Relaxed structures from a DFT study of C on O's site in free-standing monolayer BiOCl

They can include metastable forms and reference structures, such as a clean host or a free molecule. Learned potentials proposed many of the starting structures, and made any amorphous part.

A slab (Bi50CCl50O49, charge +2), relaxed in r2SCAN+rVV10:
150
Lattice="19.2536 0 0 0 19.2536 0 0 0 21" pbc="T T F"
Cl 4.029 4.086 7.694
Cl 15.509 3.71 7.839
Cl 11.574 3.849 7.85
Cl 7.741 3.882 7.835
Cl 3.853 7.759 7.845
Cl 3.865 19.204 7.843
Cl 7.721 19.24 7.842
Cl 11.559 0.004 7.856
Cl 15.473 0.065 7.871
Cl 19.229 3.784 7.863
Cl 7.726 7.732 7.854
Cl 11.59 7.686 7.865
Cl 15.439 7.666 7.871
Cl 19.226 7.72 7.858
Cl 11.565 11.541 7.86
Cl 15.411 11.55 7.869
Cl 0.001 11.567 7.879
Cl 3.829 11.567 7.87
Cl 7.702 11.561 7.868
Cl 7.696 15.4 7.857
Cl 11.557 15.408 7.857
Cl 15.419 15.42 7.905
Cl 0.027 15.471 7.904
Cl 3.754 15.454 7.861
Cl 0.019 0.035 8.013
Bi 2.085 2.209 8.873
Bi 5.816 1.934 9.165
Bi 9.617 1.944 9.202
Bi 13.386 1.919 9.23
Bi 17.113 1.902 9.183
Bi 5.802 5.807 9.188
Bi 9.632 5.792 9.22
Bi 13.46 5.787 9.244
Bi 17.336 5.798 9.24
Bi 1.959 5.891 9.186
Bi 5.793 9.645 9.235
Bi 9.63 9.626 9.23
Bi 13.472 9.633 9.225
Bi 17.321 9.64 9.224
Bi 1.943 9.66 9.23
Bi 9.631 13.462 9.22
Bi 13.47 13.465 9.225
Bi 1.936 17.152 9.22
Bi 5.782 17.316 9.208
Bi 9.621 17.315 9.203
Bi 13.458 17.286 9.247
Bi 1.918 13.42 9.262
Bi 5.786 13.465 9.254
Bi 17.299 13.476 9.269
Bi 17.351 17.331 9.35
O 3.867 1.966 10.354
O 1.914 3.899 10.358
O 5.794 3.868 10.437
O 3.853 5.807 10.445
O 5.805 0.012 10.463
O 9.63 0.003 10.475
C 1.098 0.83 10.499
O 7.704 1.934 10.465
O 11.533 1.931 10.5
O 15.351 1.916 10.496
O 13.474 3.849 10.501
O 17.4 3.777 10.5
O 9.627 3.861 10.484
O 15.441 5.738 10.501
O 0.008 5.828 10.504
O 7.724 5.793 10.495
O 11.564 5.781 10.493
O 1.929 7.727 10.495
O 5.785 7.731 10.506
O 9.637 7.708 10.505
O 13.501 7.679 10.501
O 17.33 7.706 10.499
O 3.857 9.639 10.506
O 7.714 9.632 10.504
O 11.568 9.612 10.501
O 15.399 9.616 10.509
O 19.248 9.647 10.502
O 1.923 11.55 10.528
O 9.632 11.548 10.501
O 13.472 11.543 10.497
O 5.785 11.561 10.513
O 17.319 11.553 10.518
O 3.849 13.474 10.515
O 7.705 13.474 10.501
O 11.548 13.466 10.498
O 15.387 13.456 10.507
O 19.246 13.476 10.537
O 1.915 15.374 10.539
O 5.781 15.399 10.501
O 9.618 15.394 10.489
O 13.448 15.395 10.496
O 3.866 17.314 10.501
O 7.705 17.331 10.488
O 11.539 17.322 10.496
O 1.995 19.183 10.503
O 13.452 19.249 10.506
O 17.281 0.012 10.643
O 17.312 15.386 10.564
O 15.372 17.326 10.556
O 19.214 17.312 10.646
Bi 7.761 0.007 11.74
Bi 3.85 3.829 11.651
Bi 7.706 3.881 11.733
Bi 7.715 15.394 11.748
Bi 15.385 3.845 11.76
Bi 11.542 3.859 11.777
Bi 0.027 4.067 11.815
Bi 3.896 7.723 11.754
Bi 7.715 7.71 11.777
Bi 11.548 7.708 11.777
Bi 15.394 7.721 11.758
Bi 0.008 7.794 11.771
Bi 7.719 11.549 11.782
Bi 15.387 11.549 11.782
Bi 3.865 11.56 11.8
Bi 11.553 11.55 11.771
Bi 19.236 11.564 11.8
Bi 3.863 15.398 11.795
Bi 11.536 15.386 11.767
Bi 15.373 15.38 11.813
Bi 19.244 15.366 11.837
Bi 4.028 19.243 11.782
Bi 11.521 19.237 11.772
Bi 15.29 19.224 11.815
Bi 18.972 19.098 12.125
Cl 1.888 1.909 12.989
Cl 5.707 1.901 13.097
Cl 9.612 1.925 13.123
Cl 17.39 1.944 13.139
Cl 13.457 1.95 13.143
Cl 1.856 5.704 13.13
Cl 13.513 5.74 13.131
Cl 5.758 5.76 13.097
Cl 9.63 5.768 13.133
Cl 1.921 9.618 13.146
Cl 5.771 9.62 13.145
Cl 9.638 9.614 13.142
Cl 13.494 9.589 13.137
Cl 5.778 13.482 13.146
Cl 9.618 13.476 13.134
Cl 13.448 13.454 13.147
Cl 5.726 17.426 13.142
Cl 9.61 17.351 13.132
Cl 17.465 5.668 13.161
Cl 17.33 9.605 13.151
Cl 17.298 13.438 13.167
Cl 1.941 13.456 13.16
Cl 1.978 17.311 13.16
Cl 13.421 17.324 13.156
Cl 17.098 17.149 13.306

A slab (Bi50CCl50O49, charge +2), relaxed in r2SCAN+rVV10:
150
Lattice="19.2536 0 0 0 19.2536 0 0 0 21" pbc="T T F"
Cl 15.075 4.245 7.54
Cl 0.058 3.783 7.781
Cl 11.482 3.862 7.837
Cl 0.026 7.746 7.846
Cl 15.367 7.806 7.833
Cl 0.082 19.236 7.824
Cl 3.847 3.838 7.924
Cl 7.655 3.837 7.888
Cl 3.834 7.679 7.893
Cl 7.673 7.706 7.898
Cl 11.499 7.753 7.865
Cl 0.011 11.574 7.899
Cl 3.85 11.564 7.915
Cl 7.696 11.571 7.909
Cl 11.555 11.603 7.899
Cl 15.412 11.596 7.88
Cl 7.696 15.402 7.918
Cl 11.6 15.436 7.898
Cl 15.608 15.526 7.884
Cl 19.238 15.455 7.949
Cl 7.664 19.217 7.909
Cl 11.558 19.211 7.852
Cl 15.56 19.159 7.863
Cl 3.818 15.417 7.974
Cl 3.832 19.171 7.994
Bi 17.032 2.268 8.56
Bi 13.37 1.949 9.141
Bi 17.299 5.902 9.137
Bi 9.557 1.937 9.223
Bi 5.761 5.744 9.249
Bi 1.949 5.759 9.22
Bi 9.593 5.786 9.241
Bi 13.436 5.812 9.161
Bi 1.939 9.616 9.243
Bi 13.451 9.644 9.246
Bi 17.305 9.654 9.224
Bi 9.609 17.322 9.243
Bi 13.476 17.337 9.242
Bi 1.762 1.811 9.334
Bi 5.711 1.911 9.268
Bi 5.789 9.617 9.269
Bi 9.619 9.626 9.263
Bi 1.97 13.447 9.312
Bi 17.34 13.4 9.279
Bi 5.797 13.461 9.285
Bi 9.624 13.475 9.268
Bi 13.472 13.463 9.282
Bi 17.376 17.135 9.264
Bi 5.756 17.31 9.299
Bi 1.93 17.304 9.434
C 18.588 1.326 9.949
O 15.451 1.92 10.247
O 17.308 3.87 10.226
O 11.548 1.924 10.447
O 13.467 3.842 10.387
O 15.397 5.815 10.393
O 9.618 0.003 10.507
O 13.48 0.036 10.469
O 7.681 1.916 10.522
O 1.844 3.805 10.51
O 5.748 3.835 10.536
O 9.609 3.838 10.499
O 3.806 5.745 10.521
O 7.687 5.763 10.525
O 11.509 5.778 10.506
O 19.214 5.808 10.461
O 1.918 7.689 10.505
O 5.757 7.682 10.537
O 9.611 7.705 10.521
O 13.452 7.74 10.509
O 17.315 7.722 10.464
O 0 9.632 10.503
O 3.856 9.603 10.54
O 7.695 9.619 10.543
O 11.533 9.64 10.533
O 15.388 9.639 10.504
O 5.787 11.539 10.55
O 17.322 11.534 10.543
O 9.633 11.569 10.541
O 13.468 11.57 10.528
O 7.713 13.477 10.549
O 11.577 13.506 10.537
O 15.409 13.479 10.542
O 9.648 15.41 10.542
O 13.529 15.449 10.525
O 7.712 17.321 10.55
O 11.573 17.346 10.502
O 15.511 17.389 10.519
O 3.846 1.881 10.591
O 1.942 11.529 10.555
O 0.006 13.434 10.564
O 3.869 13.449 10.574
O 1.937 15.35 10.637
O 5.785 15.381 10.579
O 17.357 15.351 10.556
O 3.853 17.31 10.642
O 5.773 19.237 10.576
O 18.13 0.437 10.687
O 0.031 17.268 10.78
O 1.876 19.209 10.76
Bi 15.459 3.81 11.571
Bi 15.298 0.095 11.734
Bi 11.546 3.884 11.723
Bi 15.353 7.701 11.734
Bi 19.242 7.739 11.747
Bi 11.512 0.021 11.751
Bi 3.821 3.813 11.782
Bi 7.688 3.842 11.792
Bi 19.194 4.012 11.754
Bi 3.857 7.692 11.778
Bi 7.693 7.685 11.802
Bi 11.536 7.701 11.788
Bi 0.017 11.496 11.824
Bi 3.868 11.513 11.829
Bi 7.709 11.545 11.815
Bi 11.543 11.548 11.811
Bi 15.393 11.541 11.814
Bi 7.722 15.405 11.824
Bi 11.549 15.415 11.784
Bi 15.403 15.4 11.805
Bi 7.721 19.25 11.805
Bi 3.942 0.023 11.873
Bi 0.017 15.249 11.884
Bi 3.913 15.342 11.864
Bi 0.272 18.88 12.35
Cl 9.665 1.923 13.136
Cl 13.604 1.884 13.061
Cl 17.294 1.997 13.099
Cl 9.641 5.741 13.146
Cl 13.51 5.734 13.061
Cl 17.349 5.681 13.07
Cl 17.318 9.597 13.145
Cl 13.623 17.503 13.123
Cl 5.778 1.935 13.203
Cl 1.843 1.963 13.177
Cl 1.72 5.65 13.15
Cl 5.742 5.748 13.154
Cl 1.898 9.581 13.171
Cl 5.766 9.586 13.174
Cl 9.634 9.623 13.166
Cl 13.483 9.618 13.155
Cl 1.935 13.393 13.226
Cl 5.803 13.448 13.204
Cl 17.294 13.439 13.195
Cl 9.673 13.504 13.169
Cl 13.51 13.525 13.163
Cl 5.827 17.311 13.215
Cl 9.683 17.355 13.163
Cl 17.329 17.366 13.23
Cl 2.013 17.152 13.46

A slab (Bi50CCl50O49), relaxed in r2SCAN+rVV10:
150
Lattice="19.2536 0 0 0 19.2536 0 0 0 21" pbc="T T F"
Cl 15.168 4.105 7.64
Cl 19.19 3.895 7.681
Cl 0.091 19.075 7.706
Cl 3.903 3.85 7.836
Cl 7.681 3.829 7.829
Cl 11.506 3.836 7.808
Cl 3.853 7.705 7.836
Cl 7.694 7.707 7.83
Cl 11.49 7.755 7.808
Cl 15.301 7.819 7.789
Cl 19.245 7.788 7.775
Cl 7.715 11.578 7.847
Cl 11.555 11.626 7.848
Cl 15.396 11.614 7.843
Cl 11.601 19.226 7.837
Cl 3.85 11.553 7.853
Cl 19.246 11.566 7.854
Cl 3.832 15.375 7.891
Cl 7.726 15.392 7.854
Cl 19.219 15.422 7.898
Cl 11.619 15.45 7.863
Cl 15.57 15.52 7.88
Cl 3.894 19.07 7.886
Cl 7.697 19.198 7.85
Cl 15.458 19.154 7.855
Bi 17.215 2.264 8.829
Bi 1.595 1.69 9.22
Bi 5.666 1.909 9.218
Bi 9.571 1.929 9.2
Bi 13.443 1.955 9.166
Bi 1.846 5.682 9.228
Bi 5.711 5.728 9.192
Bi 9.574 5.778 9.203
Bi 13.418 5.843 9.156
Bi 17.283 5.934 9.151
Bi 1.915 9.569 9.226
Bi 5.759 9.588 9.232
Bi 9.604 9.634 9.227
Bi 13.444 9.662 9.225
Bi 17.308 9.657 9.23
Bi 9.632 13.486 9.239
Bi 5.782 17.296 9.243
Bi 9.638 17.326 9.228
Bi 13.541 17.378 9.238
Bi 1.962 13.406 9.279
Bi 5.798 13.443 9.253
Bi 17.337 13.428 9.264
Bi 13.484 13.494 9.266
Bi 1.972 17.246 9.332
Bi 17.431 17.215 9.252
C 18.807 1.703 10.303
O 17.174 4.008 10.28
O 11.556 1.924 10.44
O 15.462 1.93 10.368
O 1.799 3.759 10.439
O 13.463 3.862 10.404
O 19.18 5.829 10.381
O 15.31 5.88 10.422
O 9.626 0.005 10.485
O 13.507 0.044 10.502
O 3.848 1.851 10.533
O 7.67 1.904 10.473
O 5.731 3.825 10.471
O 9.602 3.83 10.464
O 3.794 5.728 10.461
O 7.682 5.75 10.474
O 11.505 5.775 10.474
O 1.914 7.67 10.474
O 5.762 7.672 10.479
O 9.604 7.701 10.469
O 17.267 7.743 10.479
O 13.4 7.76 10.471
O 3.852 9.602 10.492
O 7.698 9.618 10.5
O 19.241 9.602 10.485
O 11.511 9.661 10.505
O 15.36 9.666 10.481
O 1.931 11.51 10.524
O 5.793 11.531 10.509
O 17.318 11.535 10.527
O 9.63 11.58 10.501
O 13.455 11.59 10.508
O 0.006 13.418 10.532
O 3.871 13.424 10.523
O 7.72 13.476 10.51
O 11.581 13.527 10.511
O 15.414 13.488 10.53
O 5.797 15.361 10.532
O 9.655 15.416 10.515
O 17.361 15.365 10.523
O 13.552 15.465 10.519
O 7.726 17.316 10.511
O 11.58 17.359 10.491
O 15.555 17.438 10.526
O 5.772 19.209 10.516
O 1.949 15.32 10.583
O 3.873 17.274 10.566
O 1.901 19.152 10.635
O 18.15 0.471 10.664
O 0.033 17.223 10.694
Bi 15.37 3.941 11.635
Bi 11.53 0.023 11.738
Bi 19.061 3.541 11.722
Bi 3.718 3.783 11.695
Bi 7.637 3.832 11.731
Bi 11.507 3.875 11.698
Bi 19.234 7.589 11.735
Bi 7.661 7.669 11.742
Bi 11.509 7.716 11.743
Bi 3.923 -0.001 11.783
Bi 7.709 -0.001 11.754
Bi 15.354 0.151 11.751
Bi 3.81 7.632 11.753
Bi 15.345 7.733 11.751
Bi 0.01 11.449 11.791
Bi 3.864 11.482 11.781
Bi 7.702 11.534 11.771
Bi 11.535 11.564 11.777
Bi 15.385 11.555 11.79
Bi 0.037 15.234 11.844
Bi 3.91 15.331 11.817
Bi 7.724 15.399 11.78
Bi 11.568 15.436 11.761
Bi 15.431 15.43 11.781
Bi 0.206 18.895 12.16
Cl 9.645 1.925 13.127
Cl 13.574 1.886 13.106
Cl 5.756 5.748 13.111
Cl 9.619 5.737 13.122
Cl 1.924 5.821 13.101
Cl 13.448 5.769 13.101
Cl 17.184 5.851 13.083
Cl 1.926 9.588 13.146
Cl 17.286 9.63 13.146
Cl 13.606 17.472 13.131
Cl 5.774 1.907 13.166
Cl 1.851 1.988 13.194
Cl 5.79 9.597 13.15
Cl 9.622 9.635 13.15
Cl 13.428 9.661 13.161
Cl 1.947 13.383 13.203
Cl 5.813 13.439 13.185
Cl 17.3 13.447 13.189
Cl 9.667 13.514 13.16
Cl 13.508 13.541 13.163
Cl 5.822 17.294 13.182
Cl 17.379 17.341 13.236
Cl 9.675 17.352 13.159
Cl 17.265 2.043 13.262
Cl 2.036 17.104 13.36

A slab (Bi50CCl50O49), relaxed in r2SCAN+rVV10:
150
Lattice="19.2536 0 0 0 19.2536 0 0 0 21" pbc="T T F"
Cl 0.004 3.936 7.764
Cl 3.985 4.056 7.782
Cl 15.27 4.052 7.782
Cl 3.993 19.132 7.824
Cl 15.26 19.128 7.82
Cl 7.73 0.009 7.894
Cl 11.524 0.007 7.894
Cl 7.718 3.87 7.897
Cl 11.537 3.868 7.897
Cl 0 7.748 7.867
Cl 3.852 7.741 7.878
Cl 7.709 7.72 7.896
Cl 11.546 7.719 7.896
Cl 15.402 7.74 7.878
Cl 7.709 11.528 7.899
Cl 11.545 11.528 7.899
Cl 0.001 11.575 7.888
Cl 3.853 11.552 7.893
Cl 15.401 11.551 7.892
Cl 0.001 15.365 7.873
Cl 3.906 15.359 7.88
Cl 7.735 15.373 7.893
Cl 11.518 15.373 7.893
Cl 15.349 15.357 7.88
Cl 0.001 0.228 8.249
Bi 2.079 2.07 9.124
Bi 17.173 2.063 9.128
Bi 1.957 5.841 9.215
Bi 17.298 5.84 9.215
Bi 5.818 1.905 9.274
Bi 9.628 1.928 9.286
Bi 13.437 1.909 9.275
Bi 5.791 5.783 9.264
Bi 9.627 5.783 9.297
Bi 13.464 5.785 9.263
Bi 5.792 9.638 9.289
Bi 9.627 9.622 9.293
Bi 13.462 9.639 9.288
Bi 1.935 9.667 9.262
Bi 17.318 9.667 9.262
Bi 1.932 13.491 9.28
Bi 5.796 13.468 9.298
Bi 9.627 13.457 9.297
Bi 13.459 13.469 9.298
Bi 17.322 13.492 9.28
Bi 2.042 17.281 9.291
Bi 5.821 17.301 9.271
Bi 9.628 17.315 9.301
Bi 13.434 17.304 9.271
Bi 17.211 17.283 9.291
C 0.001 1.389 9.798
O 1.918 3.867 10.444
O 17.334 3.865 10.444
O 3.894 1.945 10.539
O 7.696 1.931 10.547
O 11.559 1.93 10.547
O 15.357 1.946 10.541
O 5.789 3.871 10.529
O 13.465 3.871 10.529
O -0.001 5.826 10.502
O 3.841 5.795 10.515
O 15.413 5.794 10.514
O 1.923 7.728 10.52
O 17.329 7.728 10.519
O 3.848 9.636 10.548
O 15.406 9.637 10.548
O 0 9.662 10.527
O 1.927 11.569 10.546
O 17.327 11.57 10.546
O 0 13.505 10.543
O 3.865 13.469 10.548
O 15.389 13.469 10.548
O 3.941 17.246 10.542
O 15.314 17.246 10.542
O -0.001 17.318 10.46
O 2.105 19.139 10.495
O 17.146 19.145 10.491
O 5.796 19.245 10.521
O 13.458 19.244 10.521
O 9.627 0.01 10.561
O 9.627 3.851 10.552
O 7.715 5.791 10.564
O 11.54 5.791 10.563
O 5.768 7.72 10.565
O 9.627 7.71 10.571
O 13.486 7.72 10.564
O 7.7 9.618 10.561
O 11.555 9.618 10.561
O 5.782 11.544 10.568
O 9.627 11.525 10.574
O 13.472 11.544 10.567
O 7.723 13.444 10.574
O 11.531 13.444 10.574
O 1.954 15.408 10.558
O 5.834 15.36 10.562
O 9.627 15.385 10.553
O 13.42 15.36 10.562
O 17.3 15.407 10.557
O 7.727 17.323 10.577
O 11.527 17.323 10.577
Bi 0.003 0.002 11.612
Bi 3.877 3.84 11.777
Bi 15.379 3.842 11.778
Bi 7.704 3.86 11.819
Bi 11.551 3.862 11.82
Bi -0.001 4.049 11.777
Bi 3.869 7.723 11.785
Bi 7.706 7.704 11.83
Bi 11.549 7.705 11.829
Bi 15.387 7.724 11.785
Bi 0.001 7.792 11.772
Bi 7.709 11.541 11.838
Bi 11.545 11.541 11.838
Bi 0 11.6 11.814
Bi 3.853 11.563 11.818
Bi 15.401 11.564 11.818
Bi 3.888 15.386 11.849
Bi 7.714 15.383 11.836
Bi 11.543 15.383 11.836
Bi 15.368 15.387 11.848
Bi 0 15.459 11.797
Bi 3.85 19.23 11.793
Bi 7.705 19.244 11.822
Bi 11.551 19.245 11.822
Bi 15.404 19.233 11.795
Cl 1.886 1.93 13.032
Cl 17.365 1.93 13.031
Cl 9.626 1.937 13.198
Cl 5.774 1.988 13.196
Cl 13.476 1.985 13.197
Cl 1.798 5.678 13.173
Cl 17.453 5.677 13.174
Cl 5.743 5.77 13.196
Cl 9.627 5.774 13.223
Cl 13.509 5.768 13.196
Cl 1.902 9.626 13.197
Cl 5.747 9.606 13.216
Cl 9.627 9.602 13.231
Cl 13.507 9.606 13.216
Cl 17.351 9.626 13.197
Cl 5.794 13.446 13.231
Cl 9.627 13.44 13.236
Cl 13.459 13.446 13.231
Cl 1.917 13.476 13.196
Cl 17.335 13.476 13.196
Cl 2.028 17.247 13.19
Cl 17.225 17.247 13.189
Cl 5.821 17.294 13.21
Cl 13.432 17.294 13.21
Cl 9.625 17.352 13.218

A slab (Bi50CCl50O49, net moment 2 μB), relaxed in r2SCAN+rVV10:
150
Lattice="19.2536 0 0 0 19.2536 0 0 0 21" pbc="T T F"
Cl 7.708 0.005 7.845
Cl 0.022 3.863 7.826
Cl 7.721 3.861 7.842
Cl 3.925 3.954 7.798
Cl 3.873 7.737 7.827
Cl 7.724 7.718 7.838
Cl 11.57 7.693 7.849
Cl 15.41 7.688 7.846
Cl 19.241 7.718 7.838
Cl 11.559 11.542 7.845
Cl 15.402 11.544 7.847
Cl 3.847 11.561 7.844
Cl 7.713 11.553 7.842
Cl 19.247 11.558 7.85
Cl 7.709 15.399 7.846
Cl 11.546 15.4 7.848
Cl 3.901 19.192 7.823
Cl 11.549 0.01 7.853
Cl 15.415 0.025 7.855
Cl 11.564 3.842 7.851
Cl 15.44 3.796 7.852
Cl 3.856 15.392 7.853
Cl 15.384 15.392 7.855
Cl 19.231 15.393 7.858
Cl 19.239 19.25 7.872
Bi 5.777 1.925 9.223
Bi 9.619 1.926 9.235
Bi 1.946 2.003 9.153
Bi 1.971 5.824 9.196
Bi 5.798 5.796 9.212
Bi 9.634 5.778 9.237
Bi 13.48 5.77 9.247
Bi 17.336 5.772 9.225
Bi 5.792 9.646 9.229
Bi 9.634 9.629 9.233
Bi 13.477 9.624 9.232
Bi 17.328 9.629 9.224
Bi 1.933 9.655 9.224
Bi 1.926 13.501 9.237
Bi 5.775 13.489 9.235
Bi 9.623 13.475 9.235
Bi 13.469 13.471 9.237
Bi 17.321 13.479 9.241
Bi 5.761 17.332 9.226
Bi 9.614 17.327 9.239
Bi 13.448 1.916 9.252
Bi 17.242 1.883 9.26
Bi 13.456 17.307 9.253
Bi 17.313 17.305 9.267
Bi 1.91 17.364 9.251
O 5.77 0.008 10.487
O 9.62 0.004 10.503
C 0.086 1.846 10.499
O 3.855 1.948 10.486
O 7.693 1.932 10.492
O 11.545 1.925 10.511
O 15.394 1.913 10.524
O 13.482 3.845 10.512
O 17.333 3.847 10.5
O 1.992 3.935 10.453
O 5.786 3.868 10.477
O 9.63 3.854 10.501
O 0.013 5.788 10.477
O 3.886 5.822 10.477
O 7.714 5.789 10.499
O 11.562 5.775 10.502
O 15.414 5.766 10.502
O 1.934 7.717 10.49
O 5.793 7.731 10.498
O 9.637 7.704 10.502
O 13.489 7.691 10.501
O 17.335 7.699 10.491
O 0.001 9.635 10.491
O 3.855 9.64 10.491
O 7.715 9.635 10.497
O 11.562 9.619 10.501
O 15.405 9.619 10.5
O 9.633 11.548 10.501
O 13.476 11.543 10.501
O 1.923 11.561 10.498
O 5.78 11.558 10.503
O 17.326 11.551 10.501
O 3.849 13.48 10.497
O 7.707 13.474 10.501
O 11.545 13.466 10.506
O 15.392 13.466 10.503
O 19.248 13.486 10.508
O 1.919 15.409 10.514
O 5.783 15.397 10.501
O 9.622 15.4 10.499
O 13.45 15.388 10.504
O 17.312 15.394 10.524
O 3.857 17.322 10.5
O 7.701 17.331 10.504
O 11.541 17.325 10.511
O 15.359 17.295 10.525
O 19.232 17.324 10.513
O 1.939 19.24 10.499
O 13.463 19.247 10.512
O 17.248 19.189 10.547
Bi 3.819 0.021 11.748
Bi 0.05 3.943 11.742
Bi 3.879 3.872 11.734
Bi 0.013 7.739 11.75
Bi 3.877 7.728 11.749
Bi 7.681 0 11.764
Bi 11.554 3.849 11.778
Bi 15.416 3.849 11.778
Bi 7.705 3.858 11.76
Bi 7.712 7.711 11.765
Bi 11.556 7.702 11.77
Bi 15.409 7.704 11.756
Bi 11.552 11.548 11.77
Bi 15.401 11.549 11.766
Bi -0.002 11.565 11.766
Bi 3.854 11.569 11.762
Bi 7.707 11.558 11.768
Bi 0.004 15.403 11.777
Bi 3.848 15.42 11.775
Bi 7.692 15.407 11.767
Bi 11.536 15.391 11.774
Bi 15.386 15.386 11.789
Bi 11.529 19.248 11.778
Bi 15.363 19.213 11.806
Bi 19.181 19.237 11.844
Cl 1.922 1.937 13.128
Cl 5.782 1.946 13.143
Cl 1.896 5.754 13.148
Cl 5.783 5.793 13.146
Cl 1.916 9.625 13.149
Cl 5.785 17.326 13.148
Cl 9.618 1.934 13.152
Cl 13.457 1.935 13.163
Cl 17.31 1.896 13.173
Cl 17.382 5.732 13.151
Cl 9.633 5.779 13.156
Cl 13.492 5.768 13.157
Cl 5.776 9.632 13.154
Cl 9.637 9.62 13.158
Cl 13.49 9.609 13.154
Cl 17.341 9.612 13.151
Cl 1.921 13.471 13.156
Cl 5.78 13.47 13.156
Cl 9.625 13.466 13.16
Cl 13.463 13.454 13.164
Cl 17.322 13.457 13.16
Cl 1.981 17.278 13.176
Cl 9.617 17.333 13.158
Cl 13.442 17.306 13.175
Cl 17.229 17.257 13.202

A slab (Bi50CCl50O49, charge +1, net moment 1 μB), relaxed in r2SCAN+rVV10:
150
Lattice="19.2536 0 0 0 19.2536 0 0 0 21" pbc="T T F"
Cl 15.233 4.096 7.709
Cl 0.008 3.772 7.838
Cl 7.671 3.851 7.847
Cl 11.513 3.887 7.832
Cl 11.523 7.736 7.849
Cl 15.4 7.765 7.841
Cl 0.036 19.11 7.807
Cl 15.382 19.186 7.826
Cl 11.541 19.251 7.839
Cl 7.698 0.007 7.854
Cl 3.79 0.057 7.87
Cl 3.723 3.701 7.852
Cl 3.805 7.649 7.875
Cl 0.029 7.712 7.86
Cl 7.653 7.68 7.864
Cl 3.852 11.538 7.871
Cl 7.684 11.535 7.863
Cl 0.013 11.562 7.882
Cl 11.545 11.557 7.866
Cl 15.425 11.569 7.871
Cl 0.036 15.42 7.909
Cl 3.849 15.414 7.9
Cl 7.702 15.404 7.859
Cl 11.557 15.399 7.861
Cl 15.45 15.415 7.882
Bi 17.242 2.172 8.907
Bi 2.092 1.849 9.199
Bi 5.851 1.91 9.238
Bi 9.643 1.937 9.213
Bi 13.457 1.931 9.182
Bi 5.784 5.772 9.249
Bi 9.623 5.787 9.227
Bi 13.455 5.807 9.194
Bi 17.276 5.887 9.191
Bi 1.926 9.635 9.236
Bi 5.776 9.626 9.237
Bi 9.624 9.63 9.238
Bi 13.464 9.658 9.242
Bi 17.317 9.68 9.239
Bi 5.789 13.463 9.242
Bi 9.64 13.473 9.235
Bi 9.656 17.321 9.22
Bi 13.526 17.34 9.223
Bi 17.393 17.293 9.249
Bi 1.9 5.77 9.254
Bi 1.949 13.48 9.276
Bi 13.493 13.495 9.256
Bi 17.336 13.482 9.274
Bi 1.905 17.319 9.325
Bi 5.809 17.284 9.26
O 15.398 1.961 10.393
O 13.462 3.873 10.442
O 17.331 3.902 10.366
O 9.639 0.008 10.485
O 13.475 0.027 10.467
C 18.284 0.965 10.494
O 3.88 1.906 10.487
O 7.721 1.929 10.502
O 11.559 1.939 10.466
O 1.813 3.734 10.504
O 5.77 3.838 10.508
O 9.624 3.86 10.486
O 3.793 5.716 10.505
O 7.684 5.776 10.494
O 11.53 5.798 10.496
O 15.397 5.821 10.451
O 19.235 5.802 10.521
O 1.914 7.692 10.502
O 5.742 7.666 10.506
O 9.613 7.707 10.508
O 13.47 7.74 10.51
O 17.326 7.729 10.498
O 0.006 9.644 10.511
O 3.851 9.608 10.52
O 7.682 9.607 10.507
O 11.54 9.636 10.506
O 15.402 9.648 10.509
O 1.937 11.548 10.528
O 5.782 11.537 10.506
O 9.622 11.547 10.508
O 13.476 11.565 10.519
O 17.338 11.563 10.53
O 0.015 13.483 10.548
O 3.874 13.456 10.519
O 7.711 13.464 10.51
O 11.555 13.479 10.509
O 15.414 13.484 10.521
O 5.815 15.394 10.505
O 9.642 15.4 10.497
O 13.487 15.413 10.508
O 17.356 15.4 10.549
O 7.724 17.325 10.506
O 11.56 17.338 10.495
O 15.427 17.351 10.51
O 17.307 19.224 10.52
O 5.807 19.25 10.513
O 1.98 0.003 10.638
O 1.95 15.386 10.569
O 0.039 17.322 10.615
O 3.897 17.321 10.559
Bi 11.557 0.006 11.743
Bi 15.396 3.829 11.683
Bi 11.555 3.875 11.739
Bi 15.367 0.065 11.767
Bi 3.845 3.822 11.755
Bi 7.71 3.851 11.776
Bi 19.178 4.012 11.804
Bi 3.848 7.706 11.762
Bi 7.702 7.7 11.777
Bi 11.54 7.714 11.773
Bi 15.361 7.733 11.753
Bi 19.241 7.773 11.773
Bi 3.863 11.546 11.787
Bi 7.706 11.548 11.777
Bi 0.013 11.568 11.801
Bi 11.549 11.563 11.782
Bi 15.398 11.581 11.795
Bi 0.009 15.386 11.833
Bi 3.882 15.38 11.817
Bi 7.733 15.389 11.774
Bi 11.571 15.415 11.762
Bi 15.421 15.453 11.798
Bi 3.961 19.201 11.817
Bi 7.754 19.242 11.775
Bi 0.241 19.182 12.085
Cl 9.638 1.938 13.132
Cl 13.498 1.963 13.103
Cl 5.724 5.729 13.137
Cl 17.388 5.708 13.139
Cl 9.612 5.774 13.143
Cl 13.491 5.771 13.111
Cl 5.754 9.576 13.15
Cl 9.632 13.469 13.15
Cl 9.645 17.35 13.144
Cl 13.491 17.374 13.135
Cl 1.853 1.926 13.174
Cl 5.788 1.952 13.151
Cl 17.192 1.956 13.202
Cl 1.776 5.643 13.155
Cl 1.927 9.592 13.165
Cl 9.609 9.608 13.152
Cl 13.48 9.624 13.156
Cl 17.338 9.618 13.159
Cl 1.963 13.438 13.182
Cl 5.81 13.449 13.165
Cl 13.474 13.479 13.155
Cl 17.329 13.463 13.175
Cl 5.838 17.327 13.173
Cl 17.261 17.288 13.194
Cl 2.157 17.173 13.291
